Relaxed structures from a DFT study of InMe3 adsorbed on bare CoSi2(111), ending in a Si-Co-Si trilayer

They can include metastable forms and reference structures, such as a clean host or a free molecule. Learned potentials proposed many of the starting structures, and made any amorphous part.

A slab (C3Co27H9InSi54), relaxed in r2SCAN+rVV10 with the first 27 atoms held:
94
Lattice="11.2586 0 0 -5.6293 9.7502 0 0 0 29" pbc="T T F"
Si 0 0 5
Si 3.753 0 5
Si 7.506 0 5
Si -1.876 3.25 5
Si 1.876 3.25 5
Si 5.629 3.25 5
Si -3.753 6.5 5
Si 0 6.5 5
Si 3.753 6.5 5
Co 0 2.167 5.766
Co 3.753 2.167 5.766
Co 7.506 2.167 5.766
Co -1.876 5.417 5.766
Co 1.876 5.417 5.766
Co 5.629 5.417 5.766
Co -3.753 8.667 5.766
Co 0 8.667 5.766
Co 3.753 8.667 5.766
Si 1.876 1.083 6.532
Si 5.629 1.083 6.532
Si 9.382 1.083 6.532
Si 0 4.333 6.532
Si 3.753 4.333 6.532
Si 7.506 4.333 6.532
Si -1.876 7.583 6.532
Si 1.876 7.583 6.532
Si 5.629 7.583 6.532
Si 0.017 2.156 8.036
Si 3.75 2.166 8.038
Si 7.503 2.166 8.046
Si -1.878 5.419 8.046
Si 1.88 5.409 8.041
Si 5.629 5.416 8.037
Si -3.755 8.668 8.038
Si -0.007 8.67 8.043
Si 3.761 8.667 8.041
Co 1.888 1.076 8.838
Co 9.396 1.086 8.832
Co 0.004 4.319 8.832
Co 3.755 4.334 8.842
Co 7.502 4.335 8.844
Co 1.877 7.582 8.845
Co 5.63 7.58 8.842
Co 5.622 1.08 8.864
Co -1.878 7.591 8.864
Si 7.514 0.002 9.566
Si 1.883 3.241 9.633
Si 5.627 3.251 9.636
Si 9.381 3.25 9.617
Si 0.002 6.491 9.567
Si 3.756 6.498 9.629
Si 7.503 6.501 9.635
Si -5.619 9.748 9.632
Si -1.875 9.749 9.671
Si 1.88 1.081 11.119
Si 9.413 1.094 11.118
Si 0.006 4.301 11.119
Si 3.752 4.345 11.129
Si 7.503 4.334 11.134
Si 5.617 7.577 11.129
Si 5.611 1.073 11.177
Si -1.878 7.603 11.176
Si 1.87 7.587 11.154
Co 7.524 0.02 11.827
Co -0.009 6.474 11.828
Co 0.01 0.007 11.934
Co -1.869 3.245 11.915
Co 1.875 3.237 11.934
Co 5.621 3.256 11.935
Co 3.739 6.507 11.933
Co 7.496 6.503 11.934
Co 3.738 0.007 12.016
Si 7.51 2.182 12.534
Si -1.888 5.404 12.534
Si 1.871 5.397 12.538
Si 3.767 8.68 12.538
Si 0 2.166 12.6
Si 3.745 2.197 12.553
Si 5.62 5.421 12.593
Si 0.032 8.648 12.643
Si -3.784 8.657 12.552
C 0.422 8.429 14.506
H 1.367 7.886 14.593
In 3.439 0.17 14.675
H -0.345 7.834 15.014
H 0.551 9.392 15.009
H 5.248 2.124 15.421
H -2.934 7.363 15.413
C 4.323 1.766 15.872
H 3.622 2.6 15.93
C -3.115 8.34 15.862
H -4.192 8.507 15.902
H 4.513 1.381 16.875
H -2.703 8.377 16.871

A slab (C3Co27H9InSi54), relaxed in r2SCAN+rVV10 with the first 27 atoms held:
94
Lattice="11.2586 0 0 -5.6293 9.7502 0 0 0 29" pbc="T T F"
Si 0 0 5
Si 3.753 0 5
Si 7.506 0 5
Si -1.876 3.25 5
Si 1.876 3.25 5
Si 5.629 3.25 5
Si -3.753 6.5 5
Si 0 6.5 5
Si 3.753 6.5 5
Co 0 2.167 5.766
Co 3.753 2.167 5.766
Co 7.506 2.167 5.766
Co -1.876 5.417 5.766
Co 1.876 5.417 5.766
Co 5.629 5.417 5.766
Co -3.753 8.667 5.766
Co 0 8.667 5.766
Co 3.753 8.667 5.766
Si 1.876 1.083 6.532
Si 5.629 1.083 6.532
Si 9.382 1.083 6.532
Si 0 4.333 6.532
Si 3.753 4.333 6.532
Si 7.506 4.333 6.532
Si -1.876 7.583 6.532
Si 1.876 7.583 6.532
Si 5.629 7.583 6.532
Si 0.003 2.151 8.043
Si 3.755 2.155 8.046
Si 7.51 2.155 8.046
Si -1.878 5.417 8.04
Si 1.884 5.417 8.04
Si 5.633 5.431 8.035
Si -3.75 8.657 8.038
Si 0.004 8.657 8.037
Si 3.757 8.656 8.038
Co 5.633 1.069 8.844
Co 0.003 4.327 8.843
Co 3.767 4.336 8.831
Co 7.5 4.335 8.831
Co -1.871 7.577 8.843
Co 1.879 7.576 8.843
Co 5.633 7.59 8.839
Co 1.874 1.07 8.866
Co 9.392 1.069 8.866
Si 1.885 3.25 9.563
Si 5.634 3.239 9.616
Si 9.38 3.249 9.565
Si -3.752 6.501 9.632
Si 0.004 6.495 9.63
Si 3.761 6.501 9.633
Si -1.873 9.739 9.638
Si 1.879 9.738 9.636
Si -5.625 9.742 9.673
Si 5.635 1.061 11.135
Si 3.787 4.337 11.118
Si 7.49 4.336 11.117
Si -1.858 7.559 11.13
Si 1.873 7.558 11.128
Si 5.637 7.571 11.119
Si 1.866 1.053 11.179
Si 9.406 1.053 11.179
Si 0.008 4.307 11.152
Co 1.91 3.242 11.822
Co 9.364 3.239 11.827
Co 5.637 3.243 11.913
Co 0.006 6.468 11.934
Co 3.771 6.489 11.936
Co 7.501 6.49 11.933
Co -1.871 9.724 11.939
Co 1.879 9.723 11.935
Co 5.634 9.717 12.018
Si 3.773 2.152 12.532
Si 7.494 2.152 12.532
Si -1.892 5.41 12.54
Si 1.901 5.411 12.537
Si 0.007 2.191 12.642
Si 5.635 5.404 12.598
Si -3.728 8.632 12.556
Si 0.002 8.644 12.596
Si 3.731 8.631 12.553
C 0.032 2.638 14.504
H 0.058 3.727 14.592
In 5.588 9.374 14.679
H 0.926 2.249 15.002
H -0.869 2.289 15.017
H 8.648 0.378 15.368
H 2.557 0.098 15.485
H -3.508 8.175 15.856
H 3.326 8.486 15.947
C -3.86 9.207 15.882
C 3.752 9.486 15.854
H 9.627 0.119 16.845
H -4.095 9.487 16.909

A slab (C3Co27H9InSi54), relaxed in r2SCAN+rVV10 with the first 27 atoms held:
94
Lattice="11.2586 0 0 -5.6293 9.7502 0 0 0 29" pbc="T T F"
Si 0 0 5
Si 3.753 0 5
Si 7.506 0 5
Si -1.876 3.25 5
Si 1.876 3.25 5
Si 5.629 3.25 5
Si -3.753 6.5 5
Si 0 6.5 5
Si 3.753 6.5 5
Co 0 2.167 5.766
Co 3.753 2.167 5.766
Co 7.506 2.167 5.766
Co -1.876 5.417 5.766
Co 1.876 5.417 5.766
Co 5.629 5.417 5.766
Co -3.753 8.667 5.766
Co 0 8.667 5.766
Co 3.753 8.667 5.766
Si 1.876 1.083 6.532
Si 5.629 1.083 6.532
Si 9.382 1.083 6.532
Si 0 4.333 6.532
Si 3.753 4.333 6.532
Si 7.506 4.333 6.532
Si -1.876 7.583 6.532
Si 1.876 7.583 6.532
Si 5.629 7.583 6.532
Si 0.003 2.178 8.033
Si 3.735 2.16 8.037
Si 7.53 2.162 8.038
Si -1.867 5.413 8.037
Si 1.874 5.412 8.037
Si 5.634 5.416 8.048
Si -3.755 8.675 8.047
Si 0.002 8.676 8.038
Si 3.761 8.676 8.047
Co 5.634 1.096 8.814
Co 0.005 4.343 8.847
Co 3.75 4.321 8.828
Co 7.519 4.322 8.829
Co -1.868 7.587 8.843
Co 1.875 7.587 8.841
Co 1.859 1.08 8.86
Co 9.409 1.08 8.861
Co 5.633 7.591 8.893
Si 3.742 6.491 9.549
Si 3.757 0.008 9.565
Si 7.511 0.007 9.563
Si -1.863 3.249 9.63
Si 1.874 3.248 9.629
Si 5.635 3.253 9.604
Si -3.735 6.491 9.556
Si 0.005 6.505 9.63
Si -5.624 9.747 9.688
Si 5.638 1.113 11.091
Si 3.76 4.313 11.107
Si 7.518 4.315 11.109
Si 0.009 4.365 11.123
Si -1.867 7.598 11.144
Si 1.886 7.6 11.141
Si 1.86 1.081 11.161
Si 9.416 1.082 11.161
Si 5.641 7.637 11.235
Co 3.767 0.036 11.828
Co 7.507 0.036 11.826
Co 3.763 6.486 11.807
Co 7.512 6.487 11.816
Co 5.637 3.249 11.911
Co -1.876 3.258 11.931
Co 1.892 3.258 11.928
Co 0.009 6.526 11.946
Co 0.007 0.01 12.062
Si 3.769 2.18 12.538
Si 7.5 2.18 12.538
Si 0.008 2.278 12.534
Si -1.866 5.415 12.526
Si 1.881 5.414 12.522
Si 5.635 5.401 12.469
Si 0.006 8.708 12.487
Si 3.684 8.634 12.649
Si -3.671 8.637 12.654
In 0.003 0.423 14.475
C -3.262 8.346 14.514
C 3.274 8.336 14.507
H -2.333 7.769 14.559
H 2.347 7.755 14.551
H -4.038 7.766 15.025
H 4.052 7.757 15.015
H -3.078 9.281 15.055
H 3.088 9.268 15.052
C 0.001 0.509 16.608
H 10.405 1.094 16.945
H 0.92 0.984 16.95
H 5.567 9.25 17.012

A slab (C3Co27H9InSi54), relaxed in r2SCAN+rVV10 with the first 27 atoms held:
94
Lattice="11.2586 0 0 -5.6293 9.7502 0 0 0 29" pbc="T T F"
Si 0 0 5
Si 3.753 0 5
Si 7.506 0 5
Si -1.876 3.25 5
Si 1.876 3.25 5
Si 5.629 3.25 5
Si -3.753 6.5 5
Si 0 6.5 5
Si 3.753 6.5 5
Co 0 2.167 5.766
Co 3.753 2.167 5.766
Co 7.506 2.167 5.766
Co -1.876 5.417 5.766
Co 1.876 5.417 5.766
Co 5.629 5.417 5.766
Co -3.753 8.667 5.766
Co 0 8.667 5.766
Co 3.753 8.667 5.766
Si 1.876 1.083 6.532
Si 5.629 1.083 6.532
Si 9.382 1.083 6.532
Si 0 4.333 6.532
Si 3.753 4.333 6.532
Si 7.506 4.333 6.532
Si -1.876 7.583 6.532
Si 1.876 7.583 6.532
Si 5.629 7.583 6.532
Si -0.011 2.156 8.035
Si 3.765 2.168 8.046
Si 7.516 2.168 8.038
Si -1.873 5.409 8.04
Si 1.887 5.419 8.046
Si 5.639 5.417 8.037
Si -3.754 8.667 8.04
Si 0.015 8.671 8.043
Si 3.762 8.669 8.038
Co 1.871 1.087 8.831
Co 9.378 1.076 8.839
Co 0.005 4.319 8.831
Co 3.767 4.336 8.844
Co 7.512 4.334 8.843
Co -1.869 7.583 8.843
Co 5.637 7.581 8.843
Co 5.646 1.081 8.866
Co 1.887 7.591 8.866
Si 3.752 0.001 9.564
Si 9.385 3.241 9.633
Si 1.888 3.251 9.616
Si 5.641 3.252 9.638
Si -3.747 6.498 9.63
Si 0.004 6.492 9.564
Si 3.765 6.501 9.637
Si 5.628 9.749 9.632
Si 7.514 -0.001 9.673
Si 1.865 1.095 11.117
Si 9.396 1.082 11.119
Si 0.013 4.301 11.118
Si 3.776 4.337 11.135
Si 7.525 4.347 11.128
Si 5.66 7.578 11.129
Si 5.667 1.076 11.179
Si -1.851 7.588 11.152
Si 1.897 7.606 11.179
Co 3.751 0.021 11.824
Co 0.024 6.475 11.824
Co 0.006 0.009 11.933
Co -1.859 3.238 11.935
Co 1.885 3.246 11.913
Co 5.654 3.259 11.938
Co -3.723 6.509 11.934
Co 3.779 6.506 11.936
Co 7.536 0.01 12.018
Si 3.76 2.183 12.533
Si -1.859 5.397 12.538
Si 1.899 5.405 12.531
Si -3.756 8.682 12.538
Si 0.012 2.168 12.598
Si 7.526 2.199 12.556
Si 5.65 5.424 12.596
Si -0.02 8.648 12.641
Si 3.796 8.66 12.555
C -0.406 8.416 14.504
H -1.349 7.868 14.588
In 7.822 0.177 14.678
H 0.363 7.821 15.006
H -0.538 9.374 15.014
H 5.981 2.101 15.413
H 2.968 7.381 15.421
C 6.915 1.767 15.865
H 7.599 2.616 15.91
C 3.131 8.36 15.87
H 4.206 8.542 15.919
H 6.736 1.39 16.873
H 2.712 8.391 16.877

A slab (C3Co27H9InSi54), relaxed in r2SCAN+rVV10 with the first 27 atoms held:
94
Lattice="11.2586 0 0 -5.6293 9.7502 0 0 0 29" pbc="T T F"
Si 0 0 5
Si 3.753 0 5
Si 7.506 0 5
Si -1.876 3.25 5
Si 1.876 3.25 5
Si 5.629 3.25 5
Si -3.753 6.5 5
Si 0 6.5 5
Si 3.753 6.5 5
Co 0 2.167 5.766
Co 3.753 2.167 5.766
Co 7.506 2.167 5.766
Co -1.876 5.417 5.766
Co 1.876 5.417 5.766
Co 5.629 5.417 5.766
Co -3.753 8.667 5.766
Co 0 8.667 5.766
Co 3.753 8.667 5.766
Si 1.876 1.083 6.532
Si 5.629 1.083 6.532
Si 9.382 1.083 6.532
Si 0 4.333 6.532
Si 3.753 4.333 6.532
Si 7.506 4.333 6.532
Si -1.876 7.583 6.532
Si 1.876 7.583 6.532
Si 5.629 7.583 6.532
Si -0.001 2.169 8.046
Si 3.757 2.159 8.041
Si 7.506 2.167 8.037
Si -1.878 5.419 8.038
Si 1.87 5.421 8.043
Si 5.638 5.417 8.041
Si -3.736 8.657 8.036
Si -0.002 8.667 8.038
Si 3.75 8.667 8.046
Co 1.881 1.069 8.832
Co 5.632 1.084 8.842
Co 9.379 1.086 8.844
Co 3.754 4.333 8.845
Co 7.507 4.331 8.843
Co -1.864 7.576 8.839
Co 5.644 7.586 8.832
Co -0.001 4.341 8.864
Co 1.869 7.581 8.864
Si -0.001 0 9.617
Si 7.504 0.002 9.634
Si 1.879 3.242 9.566
Si 5.633 3.248 9.629
Si 9.38 3.252 9.637
Si -3.742 6.498 9.633
Si 3.761 6.502 9.567
Si -1.869 9.742 9.632
Si 0.002 6.499 9.671
Si 1.883 1.051 11.118
Si 5.629 1.097 11.128
Si 9.38 1.086 11.134
Si 7.495 4.328 11.129
Si -1.872 7.581 11.119
Si 5.66 7.594 11.119
Si 3.747 4.337 11.154
Si 0 4.354 11.177
Si 1.859 7.574 11.176
Co 1.869 3.224 11.826
Co 3.771 6.52 11.828
Co 7.498 0.007 11.932
Co 5.617 3.258 11.933
Co 9.373 3.255 11.936
Co -3.742 6.508 11.935
Co -5.621 9.746 11.915
Co -1.877 9.738 11.934
Co -0.013 6.509 12.016
Si 3.749 2.147 12.537
Si -0.011 2.155 12.534
Si 5.644 5.431 12.539
Si 3.757 8.683 12.534
Si 7.497 2.172 12.592
Si -1.906 5.409 12.554
Si 1.908 5.398 12.644
Si -3.753 8.667 12.6
Si -0.006 8.699 12.55
C 2.291 5.165 14.507
H 3.235 4.62 14.593
In -0.296 6.698 14.675
H 1.522 4.569 15.007
H 2.421 6.124 15.019
H -1.077 4.157 15.428
H 1.554 8.615 15.407
C -1.238 5.138 15.873
H -2.312 5.324 15.92
C 0.614 8.292 15.855
H -0.063 9.147 15.887
H -0.82 5.173 16.88
H 0.783 7.922 16.867

A slab (C3Co27H9InSi54), relaxed in r2SCAN+rVV10 with the first 27 atoms held:
94
Lattice="11.2586 0 0 -5.6293 9.7502 0 0 0 29" pbc="T T F"
Si 0 0 5
Si 3.753 0 5
Si 7.506 0 5
Si -1.876 3.25 5
Si 1.876 3.25 5
Si 5.629 3.25 5
Si -3.753 6.5 5
Si 0 6.5 5
Si 3.753 6.5 5
Co 0 2.167 5.766
Co 3.753 2.167 5.766
Co 7.506 2.167 5.766
Co -1.876 5.417 5.766
Co 1.876 5.417 5.766
Co 5.629 5.417 5.766
Co -3.753 8.667 5.766
Co 0 8.667 5.766
Co 3.753 8.667 5.766
Si 1.876 1.083 6.532
Si 5.629 1.083 6.532
Si 9.382 1.083 6.532
Si 0 4.333 6.532
Si 3.753 4.333 6.532
Si 7.506 4.333 6.532
Si -1.876 7.583 6.532
Si 1.876 7.583 6.532
Si 5.629 7.583 6.532
Si 0.008 2.167 8.04
Si 3.757 2.18 8.035
Si 7.504 2.167 8.04
Si -1.873 5.407 8.037
Si 1.88 5.406 8.038
Si 5.632 5.407 8.038
Si -3.751 8.655 8.046
Si 0.005 8.655 8.046
Si 3.756 8.651 8.043
Co 1.891 1.085 8.831
Co 5.623 1.085 8.831
Co 9.386 1.077 8.843
Co 0.003 4.326 8.843
Co 3.757 4.339 8.839
Co 7.512 4.327 8.843
Co -1.872 7.569 8.844
Co 1.887 7.569 8.866
Co 5.627 7.57 8.866
Si 0.009 0 9.563
Si -1.873 3.244 9.63
Si 1.885 3.251 9.633
Si 5.63 3.251 9.632
Si 0.003 6.488 9.637
Si 7.51 6.489 9.637
Si -1.872 9.739 9.616
Si 1.874 9.749 9.564
Si 3.757 6.492 9.673
Si 1.91 1.087 11.118
Si 5.614 1.086 11.117
Si -0.003 4.308 11.128
Si 3.761 4.32 11.119
Si 7.525 4.308 11.13
Si -1.87 7.561 11.135
Si 9.39 1.057 11.152
Si 1.901 7.553 11.179
Si 5.619 7.553 11.179
Co -5.596 9.741 11.823
Co 1.858 9.74 11.825
Co 1.895 3.239 11.935
Co 5.625 3.239 11.933
Co 9.389 3.218 11.934
Co 0.003 6.473 11.936
Co 7.513 6.474 11.937
Co -1.869 9.743 11.913
Co 3.758 6.467 12.018
Si 0.025 2.16 12.537
Si 7.491 2.16 12.539
Si -3.732 8.651 12.532
Si -0.012 8.652 12.532
Si 3.758 2.154 12.598
Si -1.873 5.394 12.596
Si 1.856 5.381 12.554
Si 5.655 5.382 12.555
Si 3.759 8.691 12.641
C 3.772 9.136 14.504
H 9.417 0.475 14.593
In 3.733 6.125 14.678
H 2.872 8.778 15.013
H 4.668 8.755 15.005
H 1.153 6.812 15.392
H 6.328 6.67 15.454
H 5.923 5.002 15.883
H 1.491 5.16 15.924
C 5.554 6.029 15.875
C 1.899 6.17 15.859
H 5.318 6.337 16.894
H 2.139 6.53 16.86

A slab (C3Co27H9InSi54), relaxed in r2SCAN+rVV10 with the first 27 atoms held:
94
Lattice="11.2586 0 0 -5.6293 9.7502 0 0 0 29" pbc="T T F"
Si 0 0 5
Si 3.753 0 5
Si 7.506 0 5
Si -1.876 3.25 5
Si 1.876 3.25 5
Si 5.629 3.25 5
Si -3.753 6.5 5
Si 0 6.5 5
Si 3.753 6.5 5
Co 0 2.167 5.766
Co 3.753 2.167 5.766
Co 7.506 2.167 5.766
Co -1.876 5.417 5.766
Co 1.876 5.417 5.766
Co 5.629 5.417 5.766
Co -3.753 8.667 5.766
Co 0 8.667 5.766
Co 3.753 8.667 5.766
Si 1.876 1.083 6.532
Si 5.629 1.083 6.532
Si 9.382 1.083 6.532
Si 0 4.333 6.532
Si 3.753 4.333 6.532
Si 7.506 4.333 6.532
Si -1.876 7.583 6.532
Si 1.876 7.583 6.532
Si 5.629 7.583 6.532
Si 0.007 2.163 8.042
Si 3.758 2.163 8.041
Si 7.51 2.163 8.041
Si -1.871 5.413 8.043
Si 1.881 5.412 8.043
Si 5.634 5.412 8.041
Si -3.747 8.664 8.043
Si 0.005 8.663 8.043
Si 3.759 8.664 8.044
Co 1.883 1.08 8.844
Co 5.633 1.079 8.843
Co 9.388 1.081 8.843
Co 0.006 4.328 8.842
Co 3.757 4.329 8.843
Co 7.509 4.328 8.842
Co -1.873 7.581 8.842
Co 1.883 7.58 8.842
Co 5.636 7.579 8.843
Si -1.871 3.248 9.634
Si 1.881 3.247 9.635
Si 5.634 3.246 9.634
Si -3.746 6.495 9.632
Si 0.004 6.495 9.638
Si 3.757 6.496 9.63
Si -5.624 9.747 9.631
Si -1.871 9.746 9.636
Si 1.881 9.746 9.628
Si 1.89 1.077 11.14
Si 5.639 1.081 11.137
Si 9.391 1.079 11.139
Si 0.012 4.329 11.138
Si 3.767 4.322 11.137
Si 7.512 4.323 11.136
Si -1.862 7.575 11.139
Si 1.884 7.574 11.139
Si 5.64 7.572 11.14
Co -1.867 3.248 11.93
Co 1.887 3.247 11.931
Co 5.638 3.243 11.931
Co -3.74 6.491 11.926
Co 0.009 6.493 11.938
Co 3.758 6.489 11.924
Co -5.62 9.743 11.925
Co -1.862 9.742 11.932
Co 1.881 9.743 11.921
Si 0.008 2.162 12.583
Si 3.757 2.161 12.593
Si 7.514 2.161 12.59
Si -1.866 5.415 12.584
Si 1.875 5.414 12.595
Si 5.636 5.415 12.59
Si -3.745 8.662 12.583
Si 0.007 8.653 12.598
Si 3.758 8.661 12.575
In 0.118 6.596 14.919
H -0.548 3.88 15.115
H -2.622 7.197 15.108
H 2.829 7.25 15.173
H 1.876 8.752 15.297
H 1.184 4.072 15.501
H -1.675 8.659 15.486
C 0.19 4.498 15.626
C -1.737 7.579 15.614
C 1.919 7.699 15.571
H -0.055 4.556 16.688
H -1.797 7.34 16.678
H 1.921 7.609 16.66

A slab (C3Co27H9InSi54), relaxed in r2SCAN+rVV10 with the first 27 atoms held:
94
Lattice="11.2586 0 0 -5.6293 9.7502 0 0 0 29" pbc="T T F"
Si 0 0 5
Si 3.753 0 5
Si 7.506 0 5
Si -1.876 3.25 5
Si 1.876 3.25 5
Si 5.629 3.25 5
Si -3.753 6.5 5
Si 0 6.5 5
Si 3.753 6.5 5
Co 0 2.167 5.766
Co 3.753 2.167 5.766
Co 7.506 2.167 5.766
Co -1.876 5.417 5.766
Co 1.876 5.417 5.766
Co 5.629 5.417 5.766
Co -3.753 8.667 5.766
Co 0 8.667 5.766
Co 3.753 8.667 5.766
Si 1.876 1.083 6.532
Si 5.629 1.083 6.532
Si 9.382 1.083 6.532
Si 0 4.333 6.532
Si 3.753 4.333 6.532
Si 7.506 4.333 6.532
Si -1.876 7.583 6.532
Si 1.876 7.583 6.532
Si 5.629 7.583 6.532
Si -0.003 2.166 8.046
Si 3.77 2.157 8.036
Si 7.503 2.167 8.038
Si -1.877 5.416 8.037
Si 1.875 5.419 8.046
Si 5.633 5.409 8.041
Si -3.745 8.667 8.041
Si -0.002 8.669 8.038
Si 3.746 8.67 8.043
Co 1.891 1.086 8.832
Co 5.641 1.076 8.838
Co -0.004 4.335 8.844
Co 3.757 4.319 8.832
Co 7.508 4.334 8.843
Co -1.876 7.58 8.842
Co 5.63 7.582 8.845
Co 9.374 1.08 8.864
Co 1.875 7.591 8.864
Si 0.008 0.002 9.566
Si 5.636 3.242 9.633
Si 1.875 3.25 9.617
Si 9.379 3.251 9.637
Si -3.75 6.498 9.629
Si -0.003 6.501 9.635
Si 3.755 6.492 9.568
Si -1.866 9.748 9.632
Si 1.878 9.749 9.671
Si 1.907 1.094 11.118
Si 5.633 1.081 11.119
Si -0.003 4.333 11.134
Si 3.759 4.302 11.119
Si 7.505 4.345 11.129
Si -1.889 7.577 11.128
Si 9.363 1.073 11.177
Si 1.875 7.603 11.176
Si 5.622 7.587 11.154
Co 0.018 0.02 11.826
Co 3.744 6.475 11.829
Co 3.763 0.007 11.934
Co 1.884 3.245 11.915
Co 5.628 3.237 11.934
Co 9.373 3.255 11.936
Co -0.01 6.502 11.933
Co 7.492 6.507 11.933
Co 7.491 0.007 12.016
Si 0.004 2.182 12.534
Si 1.865 5.405 12.534
Si 5.624 5.397 12.54
Si -3.739 8.68 12.537
Si 3.752 2.167 12.6
Si 7.497 2.196 12.554
Si -1.886 5.421 12.592
Si 3.784 8.649 12.644
Si -0.032 8.656 12.55
C 4.178 8.44 14.507
H 5.127 7.904 14.595
In 7.183 0.162 14.675
H 3.417 7.842 15.019
H 4.3 9.406 15.007
H 8.982 2.116 15.437
H 0.816 7.348 15.404
C 8.046 1.767 15.874
H 7.347 2.604 15.906
C 0.636 8.323 15.857
H -0.441 8.488 15.902
H 8.214 1.395 16.885
H 1.05 8.356 16.866

A slab (C3Co27H9InSi54), relaxed in r2SCAN+rVV10 with the first 27 atoms held:
94
Lattice="11.2586 0 0 -5.6293 9.7502 0 0 0 29" pbc="T T F"
Si 0 0 5
Si 3.753 0 5
Si 7.506 0 5
Si -1.876 3.25 5
Si 1.876 3.25 5
Si 5.629 3.25 5
Si -3.753 6.5 5
Si 0 6.5 5
Si 3.753 6.5 5
Co 0 2.167 5.766
Co 3.753 2.167 5.766
Co 7.506 2.167 5.766
Co -1.876 5.417 5.766
Co 1.876 5.417 5.766
Co 5.629 5.417 5.766
Co -3.753 8.667 5.766
Co 0 8.667 5.766
Co 3.753 8.667 5.766
Si 1.876 1.083 6.532
Si 5.629 1.083 6.532
Si 9.382 1.083 6.532
Si 0 4.333 6.532
Si 3.753 4.333 6.532
Si 7.506 4.333 6.532
Si -1.876 7.583 6.532
Si 1.876 7.583 6.532
Si 5.629 7.583 6.532
Si 0.009 2.158 8.023
Si 3.745 2.17 8.028
Si 7.499 2.183 8.047
Si -1.879 5.421 8.042
Si 1.894 5.41 8.034
Si 5.614 5.422 8.036
Si -3.757 8.671 8.03
Si -0.016 8.674 8.042
Si 3.785 8.652 8.039
Co 1.873 1.085 8.815
Co 9.402 1.072 8.816
Co 0.014 4.321 8.844
Co 1.889 7.587 8.828
Co 5.622 1.09 8.863
Co 3.749 4.325 8.86
Co 7.496 4.364 8.857
Co -1.892 7.581 8.902
Co 5.654 7.573 8.888
Si 7.516 0.001 9.53
Si 9.379 3.244 9.543
Si 0.019 6.499 9.502
Si 3.75 0.008 9.632
Si 1.894 3.238 9.646
Si 5.633 3.26 9.648
Si 3.759 6.495 9.635
Si -5.624 9.743 9.638
Si -3.755 6.503 9.717
Si 1.855 1.093 11.032
Si 9.404 1.082 11.091
Si 0.066 4.278 11.127
Si 3.736 4.32 11.141
Si 7.51 4.367 11.139
Si 1.868 7.595 11.132
Si 5.608 1.082 11.169
Si -1.89 7.598 11.213
Si 5.63 7.579 11.181
Co 0.001 6.462 11.748
Co 7.527 0.019 11.791
Co -1.874 3.257 11.806
Co 3.693 0.047 11.935
Co 3.724 6.514 11.942
Co 0.006 0.036 11.98
Co 1.89 3.18 12.024
Co 5.664 3.277 11.958
Co 7.47 6.503 12.151
Si 7.535 2.17 12.477
Si -1.821 5.372 12.509
Si 1.864 5.406 12.514
Si -3.777 8.698 12.514
Si 3.734 8.686 12.524
Si -0.092 2.212 12.553
Si 3.852 2.213 12.595
Si 5.523 5.393 12.579
Si 0.01 8.666 12.572
H -3.715 6.456 13.967
In 1.867 1.158 14.11
C -2.738 5.867 14.092
C 0.153 8.648 14.463
H 8.216 4.973 14.637
H -2.132 6.532 14.706
H 1.035 8.079 14.767
H 0.252 9.677 14.818
H -0.737 8.207 14.914
C 1.842 1.027 16.266
H 1.078 0.313 16.567
H 2.821 0.694 16.605
H 1.62 2.009 16.677

A slab (C3Co27H9InSi54), relaxed in r2SCAN+rVV10 with the first 27 atoms held:
94
Lattice="11.2586 0 0 -5.6293 9.7502 0 0 0 29" pbc="T T F"
Si 0 0 5
Si 3.753 0 5
Si 7.506 0 5
Si -1.876 3.25 5
Si 1.876 3.25 5
Si 5.629 3.25 5
Si -3.753 6.5 5
Si 0 6.5 5
Si 3.753 6.5 5
Co 0 2.167 5.766
Co 3.753 2.167 5.766
Co 7.506 2.167 5.766
Co -1.876 5.417 5.766
Co 1.876 5.417 5.766
Co 5.629 5.417 5.766
Co -3.753 8.667 5.766
Co 0 8.667 5.766
Co 3.753 8.667 5.766
Si 1.876 1.083 6.532
Si 5.629 1.083 6.532
Si 9.382 1.083 6.532
Si 0 4.333 6.532
Si 3.753 4.333 6.532
Si 7.506 4.333 6.532
Si -1.876 7.583 6.532
Si 1.876 7.583 6.532
Si 5.629 7.583 6.532
Si -0.029 2.185 8.047
Si 3.768 2.176 8.04
Si 7.509 2.162 8.034
Si -1.875 5.414 8.045
Si 1.885 5.407 8.03
Si 5.625 5.414 8.034
Si -3.756 8.666 8.043
Si 0.032 8.655 8.041
Si 3.761 8.669 8.014
Co 1.864 1.102 8.816
Co 7.506 4.325 8.845
Co 1.914 7.57 8.803
Co 5.624 7.587 8.832
Co 5.651 1.071 8.87
Co 9.356 1.066 8.858
Co 3.764 4.325 8.857
Co -0.009 4.361 8.886
Co -1.855 7.581 8.892
Si 3.746 0.019 9.499
Si 7.495 6.489 9.543
Si 11.251 0.006 9.606
Si 5.637 3.243 9.64
Si 9.377 3.242 9.576
Si 1.872 3.262 9.625
Si 3.793 6.475 9.627
Si 0.028 6.525 9.658
Si 1.867 9.724 9.663
Si 2.006 7.54 10.989
Si 9.315 1.025 11.147
Si 1.814 1.135 11.09
Si 3.776 4.345 11.143
Si 5.617 7.575 11.111
Si 5.656 1.042 11.185
Si 7.516 4.323 11.152
Si -0.003 4.44 11.202
Si -1.796 7.583 11.25
Co 3.681 0.049 11.738
Co 9.387 3.217 11.834
Co -3.73 6.508 11.8
Co -0.016 0.026 11.905
Co 5.66 3.228 11.943
Co 1.847 3.262 11.929
Co 3.772 6.506 11.996
Co 0.176 6.715 12.014
Co 1.79 9.548 12.06
Si -3.799 8.677 12.411
Si -0.002 2.165 12.538
Si 3.727 2.201 12.472
Si 5.665 5.415 12.536
Si 7.521 2.087 12.556
Si 1.912 5.34 12.582
Si -1.835 5.438 12.606
Si 3.853 8.697 12.591
Si -0.255 8.835 12.902
In 1.985 7.531 14.078
C -1.867 5.358 14.495
C -0.846 9.232 14.678
H -2.751 4.806 14.823
H -1.914 9.041 14.796
H 4.955 0.546 14.859
H -0.971 4.844 14.852
H -1.898 6.366 14.913
H -0.303 8.661 15.434
C 1.987 7.522 16.236
H 1.125 6.964 16.599
H 2.905 7.04 16.569
H 1.952 8.546 16.602

The free adsorbate (C3H9In), relaxed in r2SCAN+rVV10:
13
C3H9In
In 0.005 0.004 -0.032
C 1.85 1.146 -0.012
H 2.171 1.292 1.021
H 1.714 2.129 -0.463
H 2.646 0.618 -0.536
C 0.066 -2.164 -0.011
H 1.015 -2.541 -0.389
H -0.748 -2.584 -0.602
H -0.054 -2.517 1.016
C -1.91 1.023 -0.012
H -2.285 1.067 1.013
H -1.824 2.044 -0.384
H -2.646 0.485 -0.61
